Relaxed structures: amorphous Si65Y35 oxynitride with 30% N

A learned potential made each cell by melting and quenching, and DFT then relaxed it at 0 K.

A cell of the glass, with its volume free (N18O44Si25Y14), relaxed in r2SCAN+rVV10:
101
Lattice="10.9936 0 0 0 10.9936 0 0 0 10.9936" pbc="T T T"
O 1.848 6.749 0.025
O 9.095 8.327 0.018
O 7.643 10.882 0.19
O 4.928 0.267 0.604
N 5.965 6.232 0.616
O 1.137 3.351 0.934
Si 6.441 0.604 1.024
N 10.326 5.988 1.032
O 6.817 2.197 1.138
N 9.581 2.452 1.149
Y 9.737 10.73 1.05
Y 5.27 4.028 1.308
Si 0.904 6.497 1.352
Y 3.944 7 1.41
Y 2.779 10.918 1.627
O 0.598 0.8 1.773
O 0.731 8.127 1.818
Si 0.123 2.366 1.872
Si 8.151 2.836 1.978
O 7.546 4.33 1.983
Y 7.803 6.466 2.016
O 3.739 9.012 2.121
N 2.014 5.682 2.31
Si 1.921 4.029 2.369
O 6.624 0.185 2.583
O 3.393 3.325 2.576
O 6.986 8.482 2.907
O 5.011 5.785 2.969
O 3.812 0.567 3.296
N 0.624 3.192 3.29
O 9.471 8.024 3.271
Si 0.091 8.348 3.28
N 8.176 2.273 3.553
Y 5.143 9.815 3.618
O 0.358 9.909 3.617
N 8.839 10.567 3.73
Si 7.551 0.77 3.867
Si 8.186 8.912 3.921
Si 5.763 5.464 4.337
O 7.393 5.746 4.291
O 0.814 7.391 4.318
Y 3.964 2.232 4.644
Si 10.363 10.755 4.655
O 5.585 3.923 4.798
Si 0.419 2.762 4.948
N 6.407 0.645 5.091
Y 8.08 3.807 5.192
N 10.816 1.213 5.25
O 1.943 3.128 5.531
O 5.362 6.582 5.487
N 7.742 8.66 5.503
N 4.425 9.241 5.626
Si 1.365 7.545 5.802
O 2.861 6.901 5.873
O 10.326 3.55 5.954
O 10.145 9.772 5.952
Si 4.282 7.653 6.088
O 3.315 0.799 6.163
O 1.567 9.094 6.261
Si 8.693 9.487 6.637
Si 6.834 0.86 6.723
O 0.301 6.796 6.748
Si 4.128 10.531 6.67
Y 7.242 6.966 6.968
N 7.341 2.469 7.062
O 7.969 4.977 7.116
Y 9.749 1.665 7.423
N 8.142 10.928 7.383
O 5.433 0.306 7.491
Y 1.969 3.72 7.608
O 4.875 7.599 7.632
O 8.784 8.412 7.848
Si 1.656 9.569 7.81
O 0.934 0.02 8.069
N 3.347 9.799 8.132
O 3.95 3.191 8.159
Si 7.563 3.77 8.165
Si 0.585 6.802 8.375
N 1.96 5.773 8.493
O 1.015 8.393 8.718
O 0.624 2.398 8.949
Si 4.408 8.604 8.864
O 8.916 3.272 8.962
N 6.319 4.52 9.171
O 6.898 7.241 9.163
N 10.352 6.226 9.295
Si 4.71 3.866 9.446
Y 4.363 0.727 9.5
Si 0.891 0.844 9.513
Y 7.699 9.312 9.525
O 5.501 9.568 9.538
Si 2.842 6.124 9.859
O 3.75 7.577 9.916
Si 6.728 5.958 10.148
O 10.521 0.288 10.167
O 2.276 0.631 10.334
O 4.963 2.587 10.43
Y 10.307 4.062 10.445
N 3.809 4.899 10.449
O 8.3 5.723 10.688
Si 9.625 6.794 10.666

A cell of the glass, with its volume free (N19O43Si26Y13), relaxed in r2SCAN+rVV10:
101
Lattice="10.8695 0 0 0 10.8695 0 0 0 10.8695" pbc="T T T"
Si 6.108 5.281 0.049
Si 6.97 10.605 0.043
Si 7.362 2.612 0.22
Y 10.451 2.562 0.246
O 3.784 2.915 0.221
O 1.389 8.022 0.499
O 9.673 4.648 0.627
N 9.597 7.4 0.566
O 10.413 0.394 1.021
N 6.603 3.923 0.97
Y 7.372 7.922 0.983
O 5.618 6.497 1.152
O 3.138 5.704 1.321
O 8.404 1.996 1.416
Si 9.745 5.995 1.475
N 7.586 10.338 1.613
O 1.041 3.342 1.714
O 2.604 10.368 1.737
Si 9 0.435 1.87
Y 3.286 3.603 2.105
O 0.334 5.822 2.305
Si 4.372 6.276 2.259
O 8.433 6.107 2.452
Y 1.25 7.849 2.738
Si 0.461 4.259 2.925
N 3.833 7.681 2.984
O 4.922 4.982 3.126
Si 2.469 0.014 3.212
Y 7.341 4.269 3.218
O 7.346 8.101 3.247
O 2.608 1.627 3.437
O 9.821 3.92 3.403
N 9.228 0.295 3.531
O 10.133 7.821 3.513
O 1.008 10.385 3.764
Si 8.643 7.271 3.907
N 1.703 4.152 4.093
Y 7.327 10.102 4.066
O 3.629 10.196 4.211
Si 3.805 8.514 4.38
Si 10.599 0.382 4.466
Si 1.826 2.559 4.661
O 7.702 2.726 4.895
N 8.293 5.904 4.971
O 2.319 8.094 5.028
N 0.379 1.832 5.144
O 5.937 0.673 5.338
O 5.01 8.429 5.509
N 8.519 8.42 5.515
Y 9.709 4.043 5.63
O 2.979 2.568 5.786
Si 6.585 2.091 5.892
N 10.298 10.662 6.043
O 5.466 3.235 6.078
Si 8.24 6.907 6.345
Y 3.833 0.665 6.385
Y 2.54 4.885 6.409
Si 9.685 9.171 6.476
O 4.515 6.016 6.602
Si 1.941 8.447 6.635
N 0.411 5.204 6.664
O 0.23 8.253 6.717
Si 5.236 7.44 6.809
O 2.483 9.934 6.879
Si 10.811 1.188 6.98
O 9.591 2.314 7.119
O 6.761 6.886 7.072
O 8.125 4.23 7.529
O 9.319 6.697 7.549
N 7.045 1.694 7.602
O 1.344 1.866 7.564
Y 5.929 4.644 7.629
Si 0.401 6.599 7.592
N 2.189 7.084 7.562
O 8.942 9.31 7.914
Si 8.347 2.678 8.136
O 4.886 8.269 8.132
O 4.944 0.056 8.444
O 10.437 0.53 8.546
O 4.877 2.667 8.686
N 2.615 4.049 8.741
Si 5.882 1.389 8.863
Si 1.407 2.853 8.896
Si 9.569 10.183 9.1
O 0.003 3.578 9.215
N 0.379 6.592 9.331
Si 4.804 9.418 9.307
Y 9.269 5.246 9.382
Si 3.955 3.672 9.7
N 4.88 5.115 9.734
N 8.386 2.945 9.778
Y 2.754 6.687 9.785
O 3.283 9.226 9.827
O 10.74 9.288 9.826
O 1.533 1.745 10.129
O 8.393 10.595 10.054
O 7.346 6.078 10.22
N 6.025 9.31 10.434
N 6.358 1.288 10.496
Si 0.023 7.765 10.47
Y 1.645 10.508 10.706

A cell of the glass, with its volume free (N18O42Si24Y14), relaxed in r2SCAN+rVV10:
98
Lattice="10.8043 0 0 0 10.8043 0 0 0 10.8043" pbc="T T T"
N 0.749 4.856 0.106
O 8.977 10.445 0.221
Si 4.857 4.205 0.255
O 10.659 7.318 0.601
Si 2.635 8.472 0.55
O 4.076 0.533 0.683
O 2.083 2.485 0.731
Y 9.706 3.667 0.663
Si 7.748 9.535 0.853
O 4.204 8.782 1.022
O 6.454 10.467 1.174
Y 10.801 9.502 1.397
Y 7.481 6.571 1.497
Si 4.876 10.265 1.555
O 4.626 3.992 1.878
O 1.933 8.31 2.038
N 8.478 8.819 2.168
O 0.818 0.73 2.301
Si 1.558 2.244 2.318
O 8.361 2.94 2.295
O 9.359 5.451 2.452
Y 0.615 6.447 2.567
N 0.251 3.246 2.694
O 2.615 5.635 2.72
Si 3.485 4.339 3.071
O 5.635 7.049 3.061
N 4.69 10.233 3.225
Si 8.595 4.27 3.309
Y 9.663 1.528 3.398
N 2.797 2.829 3.409
N 7.016 4.757 3.433
Y 3.651 8.044 3.49
N 10.607 8.582 3.666
Si 8.925 8.792 3.748
Y 5.761 2.708 3.829
Si 5.947 5.839 4.054
N 4.52 4.816 4.399
O 8.178 7.618 4.538
O 8.91 10.303 4.53
O 7.544 1.64 4.569
O 9.332 3.715 4.661
O 1.888 7.515 4.688
Y 1.004 3.516 4.886
Si 4.993 10.3 4.856
Si 0.677 8.466 5.082
O 0.052 1.51 5.251
Si 7.784 0.281 5.461
O 4.619 1.104 5.477
N 4.032 9.129 5.624
N 6.499 10.069 5.623
O 6.142 6.121 5.719
O 1.388 10.029 5.857
O 6.071 3.489 5.953
Si 5.092 4.797 6.067
O 0.842 5.202 6.159
O 2.274 1.896 6.307
Si 0.955 0.808 6.379
O 10.565 8.014 6.402
Y 8.187 3.227 6.618
Y 8.089 7.274 6.575
Si 2.869 9.398 6.787
O 8.404 0.868 6.854
Si 3.751 1.393 6.863
O 9.069 5.402 6.886
O 4.154 5.082 7.285
Si 10.62 5.231 7.386
N 2.226 8.145 7.655
Y 5.734 10.091 7.723
N 3.413 10.76 7.732
O 10.416 3.589 7.788
N 0.381 0.877 7.936
Si 0.569 7.983 7.941
O 4.566 2.287 7.954
O 7.634 8.911 8.159
N 7.06 3.631 8.625
N 0.278 6.377 8.604
O 7.207 6.418 8.597
Si 0.223 2.359 8.686
Y 3.697 6.625 8.743
O 5.268 8.181 8.791
O 10.515 9.032 8.79
Y 9.194 10.715 8.838
O 6.554 0.898 8.93
Si 5.942 2.403 8.981
O 1.729 2.876 9.163
Si 6.833 7.9 9.242
Si 7.13 5.035 9.583
Y 2.725 0.743 9.947
O 10.038 2.088 9.933
O 3.397 4.508 10.334
Si 0.753 6.459 10.309
O 5.262 2.743 10.439
N 2.331 7.131 10.414
Si 1.959 3.802 10.542
O 8.417 5.161 10.594
N 5.852 5.459 10.639
N 7.269 8.192 10.771
O 1.833 9.795 10.777

A cell of the glass, with its volume free (N19O43Si26Y13), relaxed in r2SCAN+rVV10:
101
Lattice="10.7637 0 0 0 10.7637 0 0 0 10.7637" pbc="T T T"
O 10.494 3.225 0.044
Y 7.151 8.884 0.045
Y 1.999 9.186 0.196
Si 4.638 0.712 0.323
O 7.61 2.32 0.691
O 8.223 6.625 0.712
O 3.135 4.914 0.808
O 10.116 0.456 0.921
O 0.076 6.603 0.926
O 5.503 7.847 1.129
O 5.505 10.344 1.166
O 4.244 1.961 1.253
Y 2.172 2.977 1.5
Y 5.121 5.523 1.798
Y 9.33 2.467 1.922
O 8.365 9.406 2.02
Si 4.844 9.025 2.077
O 3.241 9.329 2.051
Si 9.873 10.048 2.059
Si 8.35 6.018 2.246
N 0.434 8.945 2.168
O 8.626 4.48 2.444
Si 0.224 7.253 2.475
O 0.345 3.322 2.871
O 5.868 3.821 2.93
O 6.995 6.358 3.033
O 9.444 6.958 3.012
N 2.957 4.015 3.347
Y 4.828 2.054 3.377
O 10.027 0.195 3.495
N 2.561 1.334 3.49
N 1.245 6.419 3.589
N 4.171 6.627 3.583
N 5.434 9.066 3.653
Si 2.866 5.638 3.904
Y 1.844 10.013 3.858
Y 7.592 8.344 4.006
N 9.027 2.479 4.316
Si 2.412 2.736 4.403
Si 10.487 3.356 4.38
Y 7.268 4.209 4.46
Si 4.444 7.998 4.56
Si 9.199 0.855 4.782
O 9.421 8.695 4.935
O 7.773 0.018 4.977
O 6.248 2.053 5.036
O 10.197 4.862 5.028
O 3.009 8.623 5.028
Si 0.816 5.881 5.201
N 1.006 2.9 5.371
O 3.731 2.825 5.471
N 2.502 5.466 5.64
O 7.477 6.361 5.809
Si 6.557 0.716 5.869
O 5.12 5.123 5.875
O 5.337 10.455 6.126
O 9.956 0.781 6.209
Si 10.286 8.363 6.197
N 5.149 7.801 6.261
N 0.828 9.46 6.3
Si 3.786 4.198 6.429
N 0.202 6.828 6.424
O 7.719 3.831 6.646
Si 6.019 6.352 6.552
Si 0.446 0.126 7.063
Si 1.164 2.816 7.069
Y 2.34 7.868 7.096
Y 9.24 5.368 7.297
Si 5.069 9.268 7.286
N 1.621 1.223 7.413
N 6.982 1.237 7.435
O 2.577 3.64 7.494
Si 6.768 2.947 7.588
O 9.339 8.44 7.586
N 5.106 3.52 7.83
O 3.554 9.475 7.803
N 10.697 3.418 8.106
O 6.228 5.978 8.153
Y 3.44 1.707 8.573
N 6.124 9.468 8.603
O 10.4 10.591 8.59
Si 10.22 8.955 8.842
Si 6.636 0.281 8.853
Si 5.256 4.871 8.976
O 3.807 5.645 9.01
O 0.956 8.425 9.027
O 7.576 3.052 9.064
O 9.51 5.914 9.312
Y 9.393 1.636 9.592
Si 0.751 3.739 9.593
O 1.317 5.264 9.691
O 7.931 0.047 9.825
N 5.621 1.394 9.838
O 2.046 2.757 9.951
O 9.425 8.42 10.199
Si 2.741 5.798 10.283
O 3.301 0.147 10.36
Si 6.537 2.875 10.398
N 5.774 4.366 10.495
Si 9.633 6.78 10.607
O 2.819 7.336 10.67

A cell of the glass, with its volume free (N18O44Si25Y14), relaxed in r2SCAN+rVV10:
101
Lattice="10.9176 0 0 0 10.9176 0 0 0 10.9176" pbc="T T T"
N 7.695 6.043 0.13
N 1.152 4.993 0.178
Y 1.184 2.134 0.334
Y 0.42 9.085 0.263
O 3.491 9.878 0.417
N 10.35 6.813 0.686
Si 3.571 8.311 0.935
O 3.735 4.889 0.984
N 2.023 7.663 0.968
O 7.422 0.591 1.116
O 0.82 0.122 1.268
Si 1.056 6.338 1.356
Si 8.765 6.418 1.417
Y 5.427 10.57 1.728
O 9.75 1.632 1.905
O 7.499 3.033 2.035
Si 8.116 1.551 2.191
O 9.758 9.856 2.213
N 4.513 8.47 2.329
Si 10.644 0.332 2.427
N 8.169 7.584 2.492
N 9.158 5.076 2.562
O 4.897 1.447 2.669
O 1.87 2.638 2.833
N 1.079 5.68 2.888
Si 7.718 4.255 3.13
O 6.455 5.244 3.068
Y 3.236 4.587 3.174
Si 8.749 8.951 3.192
Si 10.59 5.047 3.457
O 7.25 9.72 3.482
O 8.085 1.016 3.752
O 4.013 6.479 3.837
Si 3.604 8.068 3.753
Y 6.232 7.262 3.868
O 2.072 8.518 3.862
N 0.306 0.628 3.972
Si 4.518 1.587 4.215
Si 1.68 1.691 4.162
O 3.055 0.779 4.451
O 7.985 3.565 4.579
O 9.626 8.857 4.593
N 4.407 3.165 4.772
Si 7.176 10.861 4.798
O 5.611 0.556 4.98
N 10.576 4.383 4.953
O 4.517 8.693 4.953
Y 0.892 9.618 5.123
Y 9.79 2.056 5.41
N 1.319 2.408 5.674
N 2.487 4.981 5.718
Si 1.067 4.068 5.827
N 7.055 9.519 5.989
O 8 0.856 6.117
Si 3.905 4.105 6.059
O 7.112 6.596 6.082
O 5.145 5.124 6.477
Y 7.218 3.92 6.57
Y 8.939 7.887 6.617
Y 4.821 9.876 6.717
O 0.634 8.169 6.844
O 2.233 10.193 7.024
O 10.726 0.761 7.198
Si 7.658 10.533 7.181
O 9.171 3.203 7.348
Si 5.971 6.348 7.304
O 3.636 3.336 7.528
O 0.625 4.337 7.471
O 6.157 2.44 7.596
Y 2.078 6.173 7.718
N 4.94 7.593 7.718
O 9.054 9.844 7.658
Y 1.864 1.605 7.91
Si 1.38 9.13 7.985
Si 10.277 3.686 8.428
O 6.633 10.803 8.351
O 4.089 1.14 8.495
Si 4.811 2.622 8.473
N 6.766 5.431 8.518
Si 10.095 10.868 8.482
O 8.708 7.251 8.606
O 2.515 8.155 8.728
O 4.319 9.747 8.985
O 0.539 6.691 9.075
Si 4.152 8.136 9.064
N 0.346 9.822 9.098
O 0.221 2.577 9.25
O 3.395 5.505 9.368
Si 8.166 5.947 9.392
O 9.135 0.726 9.505
N 9.572 4.823 9.487
Y 7.067 1.358 9.894
O 5.454 3.195 9.859
Si 3.81 0.083 9.971
O 2.264 0.62 9.982
O 2.757 3.086 10.176
Si 10.798 5.799 10.201
Si 2.755 4.634 10.591
Y 5.593 5.291 10.633
O 4.503 7.609 10.585
O 5.16 0.615 10.723

A cell of the glass, with its volume free (N19O43Si26Y13), relaxed in r2SCAN+rVV10:
101
Lattice="10.9599 0 0 0 10.9599 0 0 0 10.9599" pbc="T T T"
Si 3.186 5.839 0.138
Si 4.158 10.446 0.326
Y 9.954 0.955 0.42
N 5.211 0.853 0.512
Si 1.832 1.1 0.549
O 7.912 1.674 0.583
O 4.794 5.664 0.588
Si 7.21 3.111 0.73
N 8.25 4.583 0.865
O 9.903 7.851 0.966
Si 8.313 8.259 1.24
O 0.853 10.949 1.266
N 8.303 9.917 1.521
O 2.544 6.502 1.586
Y 1.587 8.857 1.586
O 3.548 9.73 1.658
O 2.526 1.984 1.771
N 10.123 2.872 1.988
O 6.264 3.339 2.011
Si 9.531 4.398 2.036
Y 6.153 5.555 2.336
O 7.641 7.278 2.353
O 9.924 0.424 2.912
Y 5.464 1.495 2.914
N 10.091 5.576 3.014
Si 2.792 5.863 3.112
Si 8.553 10.448 3.105
Si 2.166 2.657 3.231
N 1.904 4.34 3.276
Si 10.257 1.944 3.354
N 7.357 0.534 3.64
N 4.361 6.118 3.576
Si 0.513 5.225 3.937
O 0.839 1.958 3.966
O 1.523 6.603 4.002
O 3.457 2.159 4.124
O 7.269 5.187 4.207
Y 8.51 6.959 4.447
N 8.726 9.314 4.401
O 9.288 2.272 4.623
O 4.922 0.142 4.713
Si 7.702 1.694 4.842
N 6.424 2.727 4.756
O 0.513 9.719 4.78
Si 4.878 6.459 5.181
Si 3.746 1.015 5.349
O 10.925 4.546 5.312
Si 6.658 4.225 5.437
N 6.092 7.7 5.367
Si 10.086 9.175 5.445
Y 6.651 10.014 5.498
O 2.476 0.135 5.619
O 10.362 7.561 5.605
O 3.512 6.968 5.996
N 5.318 5.038 6.067
Y 0.525 0.752 6.154
Y 1.661 8.108 6.183
O 7.798 0.909 6.28
Si 9.999 3.882 6.508
N 8.14 4.105 6.588
O 4.171 1.843 6.691
O 8.031 6.831 6.922
Si 6.558 7.645 7.019
N 10.14 9.989 6.965
N 10.5 2.5 7.268
O 6.851 9.145 7.532
Si 8.45 5.45 7.624
O 10.076 5.157 7.669
Y 3.707 5.573 7.694
O 2.478 3.627 7.786
Si 3.228 2.203 7.949
O 1.623 6.667 7.952
O 2.075 1.024 8.081
Y 8.367 1.865 8.119
O 5.626 6.837 8.065
N 2.357 9.164 8.23
Si 10.006 9.867 8.62
Si 1.972 10.583 9.018
O 6.434 1.08 9.052
Si 2.128 7.729 9.146
Y 0.726 3.837 9.235
O 7.873 5.449 9.172
O 9.785 8.348 9.23
O 4.094 2.336 9.299
O 0.348 10.581 9.366
O 8.93 10.931 9.354
O 9.433 3.366 9.77
N 3.456 6.876 9.778
Si 5.432 1.858 10.069
Y 5.612 7.284 10.121
Si 8.932 4.826 10.252
O 10.23 5.84 10.31
O 6.253 3.274 10.376
Si 10.517 7.503 10.438
O 5.069 9.38 10.45
N 2.773 0.089 10.465
N 1.146 7.945 10.536
Y 7.048 10.422 10.518
O 0.85 2.051 10.632
O 2.257 4.625 10.622
O 7.51 8.102 10.8
